Relaxed surfaces of GaSiTa4 (P4/nbm)

Miller indices refer to the conventional cell with roughly a = 6.2 Å, c = 5.1 Å. A slab's termination, or an adsorbate's site, needn't be the most stable one. Unless it was free, the lattice is the bulk crystal's, which may come from another functional.

A (211) slab (10 Ga, 10 Si and 40 Ta atoms), relaxed in r2SCAN:
60
Lattice="8.0337 0 0 1.5955 10.0336 0 0 0 25.8809" pbc="T T F"
Ga 1.667 9.96 7.244
Si 0.867 4.931 7.374
Ta 3.92 1.829 7.899
Ta 4.595 6.894 7.935
Ta 0.907 2.493 8.247
Ta 6.449 4.098 8.155
Ga 7.222 6.581 8.186
Ta 7.18 9.204 8.193
Ta 1.7 7.487 8.26
Si 6.485 1.545 8.397
Ta 3.154 4.635 8.494
Ta 3.999 9.66 8.488
Ga 4.838 3.132 9.944
Si 5.624 8.143 9.918
Ta 8.744 4.992 10.064
Ta 9.575 10.025 10.058
Ta 4.941 0.56 10.517
Ta 2.383 2.242 10.487
Ta 5.741 5.594 10.476
Ta 3.206 7.238 10.479
Ta 7.267 2.715 10.848
Ta 8.023 7.744 10.786
Si 3.217 4.666 11.12
Ga 4.025 9.683 11.136
Ga 1.577 6.192 12.331
Si 0.788 1.171 12.355
Ta 5.597 8.023 12.534
Ta 4.766 3.046 12.582
Ta 6.403 0.235 12.862
Ta 7.165 5.28 12.881
Ta 1.652 3.606 13
Ta 2.415 8.65 13.019
Ta 3.22 0.862 13.347
Ta 4.052 5.84 13.299
Si 8.029 7.714 13.526
Ga 7.241 2.693 13.55
Ga 6.388 9.236 14.745
Si 5.6 4.219 14.761
Ta 1.551 6.17 15.033
Ta 0.795 1.141 15.095
Ta 5.612 1.647 15.402
Ta 3.077 3.291 15.405
Ta 6.434 6.643 15.394
Ta 3.876 8.325 15.364
Ta 8.108 3.894 15.817
Ta 8.872 8.894 15.822
Ga 3.979 5.753 15.937
Si 3.193 0.742 15.963
Ta 5.663 4.251 17.387
Ta 6.414 9.259 17.393
Si 2.332 7.34 17.484
Ta 7.118 1.398 17.621
Ta 7.911 6.392 17.634
Ga 1.596 2.304 17.695
Ta 2.368 4.788 17.726
Ta 3.233 9.715 17.688
Ta 4.222 1.991 17.946
Ta 4.898 7.056 17.982
Si 7.951 3.954 18.507
Ga 8.746 8.959 18.637

A (112) slab (10 Ga, 10 Si and 40 Ta atoms), relaxed in r2SCAN:
60
Lattice="8.7954 0 0 0 10.1597 0 0 0 25.1525" pbc="T T F"
Ga 4.483 9.031 7.838
Ga 8.71 9.031 7.838
Ta 2.199 2.533 7.932
Si 4.414 3.923 7.971
Si 8.779 3.923 7.971
Ta 2.199 7.621 7.955
Ta 5.192 1.458 8.388
Ta 8.001 1.458 8.388
Ta 5.208 6.481 8.356
Ta 7.986 6.481 8.356
Ta 2.199 5.093 8.881
Ta 2.199 10.143 8.93
Ta 6.597 3.804 9.469
Ta 6.597 8.863 9.538
Ta 0.755 2.528 10.329
Ta 3.643 2.528 10.329
Ta 0.737 7.64 10.33
Ta 3.66 7.64 10.33
Ga 4.409 5.052 10.402
Ga 8.784 5.052 10.402
Si 4.415 10.133 10.356
Si 8.778 10.133 10.356
Ta 6.597 1.36 11.053
Ta 6.597 6.459 11.089
Ta 2.199 10.093 11.85
Ta 2.199 5.053 11.893
Ta 5.215 8.897 12.537
Ta 7.978 8.897 12.537
Ga 0.005 1.284 12.576
Ga 4.393 1.284 12.576
Ta 5.215 3.83 12.615
Ta 7.978 3.83 12.615
Si 0.007 6.364 12.576
Si 4.39 6.364 12.576
Ta 2.199 2.634 13.303
Ta 2.199 7.675 13.259
Ta 6.597 1.207 14.1
Ta 6.597 6.269 14.064
Ta 0.755 0.04 14.823
Ta 3.643 0.04 14.823
Si 4.415 2.594 14.797
Si 8.778 2.594 14.797
Ta 0.737 5.087 14.822
Ta 3.66 5.087 14.822
Ga 4.409 7.675 14.751
Ga 8.784 7.675 14.751
Ta 6.597 3.865 15.614
Ta 6.597 8.924 15.683
Ta 2.199 2.584 16.222
Ta 2.199 7.635 16.272
Ta 5.192 1.11 16.764
Ta 8.001 1.11 16.764
Ta 5.208 6.247 16.797
Ta 7.986 6.247 16.797
Ta 2.199 0.034 17.22
Ta 2.199 5.107 17.197
Si 4.414 8.804 17.182
Si 8.779 8.804 17.182
Ga 4.483 3.697 17.314
Ga 8.71 3.697 17.314

A (101) slab (6 Ga, 6 Si and 24 Ta atoms), relaxed in r2SCAN:
36
Lattice="6.2193 0 0 0 8.0337 0 0 0 25.481" pbc="T T F"
Ga 6.173 3.274 7.53
Ta 2.171 1.815 7.688
Ta 5.167 5.826 7.715
Si 3.052 7.288 7.671
Ta 5.211 0.761 8.258
Ta 2.153 4.824 8.298
Ta 4.117 3.251 9.404
Ta 0.97 7.261 9.369
Ga 3.114 0.765 9.846
Si 0.013 4.789 9.785
Ta 1.004 2.401 10.075
Ta 4.114 6.383 10.122
Ta 5.242 0.871 11.42
Ta 2.113 4.854 11.377
Si 3.113 2.425 11.736
Ga 0.005 6.44 11.75
Ta 5.237 3.982 12.092
Ta 2.115 8.026 12.152
Ta 0.994 2.443 13.329
Ta 4.092 6.487 13.389
Si 6.216 0.01 13.745
Ga 3.104 4.029 13.731
Ta 4.086 1.564 14.061
Ta 0.997 5.615 14.104
Ta 2.105 0.034 15.406
Ta 5.215 4.086 15.359
Ga 6.215 1.67 15.635
Si 3.097 5.68 15.696
Ta 2.139 3.208 16.112
Ta 5.212 7.218 16.077
Ta 4.118 1.675 17.222
Ta 0.956 5.645 17.183
Ta 0.939 0.621 17.793
Si 0.057 3.181 17.81
Ta 4.162 4.643 17.766
Ga 3.156 7.195 17.951

A (310) slab (12 Ga, 12 Si and 48 Ta atoms), relaxed in r2SCAN:
72
Lattice="5.0854 0 0 0 19.667 0 0 0 25.4393" pbc="T T F"
Ga 5.072 4.012 7.495
Ga 0.013 13.846 7.495
Ta 1.287 8.346 7.648
Ta 3.798 18.179 7.648
Si 2.63 3.991 7.667
Si 2.456 13.825 7.667
Ta 3.803 1.526 7.783
Ta 1.283 11.36 7.783
Ta 3.774 6.312 8.201
Ta 1.312 16.146 8.201
Ta 3.821 9.512 8.292
Ta 1.264 19.346 8.292
Ta 1.267 2.314 9.207
Ta 3.818 12.147 9.207
Ta 1.272 5.507 9.378
Ta 3.813 15.34 9.378
Ga 0 7.809 9.896
Si 2.535 7.82 9.869
Ga 0 17.642 9.896
Si 2.551 17.653 9.869
Ta 3.822 3.701 10.037
Ta 1.264 13.535 10.037
Ta 3.797 0.282 10.081
Ta 1.288 10.116 10.081
Ta 3.779 6.106 11.449
Ta 1.306 15.939 11.449
Ta 3.792 9.508 11.494
Ta 1.293 19.342 11.494
Si 2.533 2.022 11.641
Si 2.552 11.855 11.641
Ga 0.02 2.019 11.651
Ga 5.065 11.852 11.651
Ta 1.294 4.345 11.988
Ta 3.791 14.178 11.988
Ta 1.295 7.545 12.179
Ta 3.79 17.378 12.179
Ta 3.79 0.322 13.26
Ta 1.295 10.156 13.26
Ta 3.791 3.522 13.451
Ta 1.294 13.355 13.451
Si 2.552 5.845 13.798
Ga 5.065 5.848 13.788
Ga 0.02 15.682 13.788
Si 2.533 15.678 13.798
Ta 3.792 8.192 13.945
Ta 1.293 18.026 13.945
Ta 1.306 1.761 13.99
Ta 3.779 11.594 13.99
Ta 1.264 4.166 15.403
Ta 1.288 7.585 15.358
Ta 3.822 13.999 15.403
Ta 3.797 17.418 15.358
Ga 0 0.058 15.543
Ga 0 9.891 15.543
Si 2.551 0.047 15.571
Si 2.535 9.88 15.571
Ta 3.813 2.36 16.061
Ta 1.272 12.193 16.061
Ta 3.818 5.553 16.233
Ta 1.267 15.386 16.233
Ta 3.821 8.188 17.147
Ta 1.264 18.021 17.147
Ta 1.312 1.555 17.239
Ta 3.774 11.388 17.239
Ta 1.283 6.341 17.656
Ta 3.803 16.174 17.656
Si 2.456 3.875 17.772
Ta 1.287 9.354 17.791
Si 2.63 13.709 17.772
Ta 3.798 19.188 17.791
Ga 0.013 3.855 17.945
Ga 5.072 13.688 17.945

A (212) slab (12 Ga, 12 Si and 48 Ta atoms), relaxed in r2SCAN:
72
Lattice="8.0337 0 0 3.2191 13.0467 0 0 0 25.7923" pbc="T T F"
Ga 2.381 2.304 7.551
Si 4.01 8.939 7.632
Ta 0.793 0.059 7.762
Ta 8.029 3.42 7.988
Ta 6.286 7.861 8.16
Ta 5.531 10.96 8.2
Si 6.335 5.267 8.422
Ga 8.12 11.858 8.362
Ta 4.828 3.096 8.584
Ta 4.033 6.43 8.758
Ta 10.569 10.867 8.866
Ta 6.516 0.894 9.017
Ga 2.211 8.257 9.243
Ta 8.66 6.085 9.349
Ta 3.335 0.682 9.491
Ta 7.909 9.424 9.644
Si 0.905 1.778 9.667
Ta 2.356 3.925 9.873
Ta 4.744 9.118 10.239
Ta 7.223 3.698 10.566
Ga 4.805 4.755 10.592
Si 6.422 11.302 10.579
Ta 4.011 12.365 10.572
Ta 6.381 6.822 10.811
Ta 8.862 12.096 11.147
Ta 4.722 2.221 11.429
Ga 7.23 1.196 11.531
Ta 3.215 6.729 11.473
Si 8.819 7.711 11.454
Ta 10.396 9.785 11.744
Ta 1.68 2.034 12.11
Ta 8.815 5.217 12.323
Si 3.204 4.183 12.418
Ta 7.292 9.638 12.452
Ga 4.815 10.655 12.454
Ta 6.398 12.812 12.706
Ta 5.638 4.971 13.086
Ga 7.221 7.128 13.339
Ta 4.744 8.145 13.341
Si 5.614 0.553 13.375
Ta 3.222 12.566 13.469
Ta 7.138 2.702 13.683
Ta 9.674 7.998 14.049
Ga 1.588 3.54 14.262
Si 3.217 10.071 14.339
Ta 8.821 11.054 14.32
Ta 4.095 2.516 14.363
Ta 3.175 5.687 14.645
Ta 5.655 10.961 14.982
Ta 1.595 1.038 15.226
Ta 8.026 5.417 15.221
Si 5.614 6.481 15.213
Ga 7.232 13.028 15.2
Ta 7.292 8.664 15.553
Ta 6.462 0.811 15.92
Si 7.913 2.958 16.125
Ta 4.127 8.359 16.148
Ta 5.482 4.054 16.301
Ta 3.376 11.698 16.443
Ga 9.826 9.526 16.55
Ta 2.301 3.842 16.776
Ta 9.501 6.916 16.926
Ta 8.003 11.353 17.035
Ta 3.989 1.641 17.208
Ga 3.916 5.925 17.431
Si 5.702 12.516 17.37
Ta 6.505 6.823 17.592
Ta 5.75 9.922 17.632
Ta 0.788 1.317 17.805
Ta 8.024 4.677 18.03
Ga 6.436 2.432 18.241
Si 8.027 8.844 18.16

A (210) slab (8 Ga, 8 Si and 32 Ta atoms), relaxed in r2SCAN:
48
Lattice="5.0854 0 0 0 13.9067 0 0 0 25.5262" pbc="T T F"
Ga 0.013 6.779 7.738
Ta 3.74 12.94 7.774
Si 2.586 6.791 7.932
Ta 3.766 9.044 8.141
Ta 3.778 4.412 8.224
Ta 3.791 1.586 8.487
Ta 1.248 2.841 8.89
Ga 0.087 11.093 8.972
Si 2.512 11.095 9.082
Ta 1.272 13.53 9.131
Ta 1.243 8.65 9.328
Ta 1.272 5.446 9.748
Ta 3.819 7.007 10.284
Ta 3.803 12.861 10.605
Si 2.524 1.365 10.72
Ga 5.084 1.361 10.754
Ta 3.782 3.692 10.755
Ta 3.801 9.72 10.986
Ta 1.283 11.173 11.458
Ta 1.294 7.868 11.984
Ta 1.29 3.178 12.225
Ga 0.006 5.537 12.161
Si 2.537 5.541 12.155
Ta 1.311 13.783 12.472
Ta 3.774 1.514 13.054
Ta 3.796 12.119 13.301
Si 2.548 9.756 13.372
Ga 5.08 9.761 13.365
Ta 3.791 7.43 13.542
Ta 3.802 4.124 14.068
Ta 1.285 5.577 14.541
Ga 0.001 0.03 14.772
Si 2.561 0.025 14.806
Ta 1.303 11.605 14.771
Ta 1.282 2.437 14.922
Ta 1.266 8.291 15.243
Ta 3.813 9.851 15.779
Ta 3.842 6.647 16.199
Ta 3.813 1.767 16.396
Si 2.573 4.202 16.444
Ga 4.998 4.204 16.554
Ta 3.837 12.456 16.636
Ta 1.294 13.711 17.039
Ta 1.307 10.886 17.302
Ta 1.32 6.254 17.385
Si 2.499 8.506 17.594
Ta 1.346 2.357 17.752
Ga 5.072 8.518 17.788

A (311) slab (12 Ga, 12 Si and 48 Ta atoms), relaxed in r2SCAN with the first 30 atoms held:
72
Lattice="8.0337 0 0 -1.6236 13.3479 0 0 0 26.0428" pbc="T T F"
Ta 4.781 11.693 11.048
Ta 2.373 9.432 11.119
Ga 7.222 0.878 11.256
Ga 6.41 7.552 11.256
Ta 1.601 12.347 11.393
Ta -0.806 10.085 11.463
Ta 3.956 6.79 11.981
Ta 1.549 4.528 12.051
Si 5.612 2.62 12.173
Si 4.801 9.294 12.173
Ta 0.83 7.386 12.295
Ta 6.457 5.124 12.365
Ta 3.185 1.829 12.883
Ta -0.846 12.915 12.953
Ga 4.003 4.362 13.09
Ga 3.191 11.036 13.09
Ta 0.006 2.483 13.227
Ta 5.632 0.221 13.297
Ta 0.737 10.273 13.815
Ta 6.364 8.011 13.885
Si 2.393 6.103 14.007
Si 1.582 12.777 14.007
Ta 5.645 10.869 14.129
Ta 3.237 8.608 14.199
Ta -0.034 5.312 14.717
Ta 5.593 3.05 14.787
Ga 1.596 1.171 14.924
Ga 0.784 7.845 14.924
Ta 2.413 3.704 15.131
Ta 4.82 5.966 15.061
Ga 4.82 0.479 7.356
Ta 0.531 2.523 7.702
Ta -0.265 5.094 7.856
Ta 5.763 3.043 8.047
Si 3.214 2.327 8.288
Si 2.414 8.985 8.444
Ta 0.747 13.231 8.476
Ta 6.139 10.954 8.616
Ta 7.175 0.389 8.671
Ta 3.231 11.577 8.819
Ga 0.726 10.683 9.179
Ga 1.762 4.212 9.291
Ta -0.069 8.157 9.26
Ta 5.649 5.856 9.373
Ta 4.746 8.828 9.571
Ta 2.461 6.749 9.691
Ta 4.728 1.02 10.14
Ta 7.293 3.352 10.215
Si 0.051 5.816 10.34
Ta 4.085 3.862 10.422
Si -0.809 12.505 10.372
Ta 1.707 1.725 10.501
Ta 7.144 0.355 15.656
Si -0.044 2.882 15.81
Ta 3.211 11.509 15.817
Si -0.89 9.601 15.949
Ta 0.022 12.063 15.942
Ta 4.035 1.041 16.018
Ta 4.692 8.728 16.465
Ta 2.421 6.56 16.612
Ta 1.603 9.547 16.733
Ta -0.84 7.208 16.807
Ga 6.455 4.734 17
Ga 5.647 11.308 16.959
Ta 3.933 3.862 17.37
Ta 1.601 1.601 17.5
Ta 6.303 2.222 17.639
Ta 1.053 4.326 17.604
Si 4.751 6.479 17.717
Si 3.993 13.136 17.777
Ta 1.572 12.406 17.997
Ga 3.932 1.586 18.84

A (201) slab (8 Ga, 8 Si and 32 Ta atoms), relaxed in r2SCAN with the first 24 atoms held:
48
Lattice="6.2193 0 0 0 11.9216 0 0 0 24.5597" pbc="T T F"
Ta 4.106 0.512 10.103
Ta 5.222 6.472 10.103
Si 3.11 4.886 10.301
Si 0 10.846 10.301
Ta 5.222 3.299 10.499
Ta 4.106 9.26 10.499
Ta 2.113 2.717 11.451
Ta 0.997 8.677 11.451
Ga 0 1.094 11.628
Ga 3.11 7.055 11.628
Ta 0.997 5.432 11.804
Ta 2.113 11.393 11.804
Ta 4.106 4.85 12.756
Ta 5.222 10.811 12.756
Si 0 3.263 12.954
Si 3.11 9.224 12.954
Ta 4.106 1.677 13.152
Ta 5.222 7.637 13.152
Ta 0.997 1.094 14.104
Ta 2.113 7.055 14.104
Ga 0 5.433 14.28
Ga 3.11 11.393 14.28
Ta 2.113 3.81 14.457
Ta 0.997 9.771 14.457
Si 3.103 0.559 7.574
Si 0.006 6.52 7.574
Ta 5.299 2.322 7.764
Ta 4.03 8.283 7.764
Ta 4.285 4.944 7.986
Ta 5.044 10.905 7.986
Ga 2.974 2.74 8.817
Ta 0.894 4.401 8.843
Ga 0.136 8.701 8.817
Ta 2.216 10.362 8.843
Ta 0.954 1.059 9.16
Ta 2.156 7.02 9.16
Ta 5.246 3.227 15.367
Ta 4.083 9.187 15.367
Si 3.194 1.634 15.722
Ta 4.019 5.96 15.745
Si 6.135 7.595 15.722
Ta 5.31 11.92 15.745
Ta 1.174 5.418 16.609
Ta 1.936 11.379 16.609
Ta 0.912 2.022 16.826
Ta 2.197 7.983 16.826
Ga 3.159 3.78 17.134
Ga 6.17 9.741 17.134
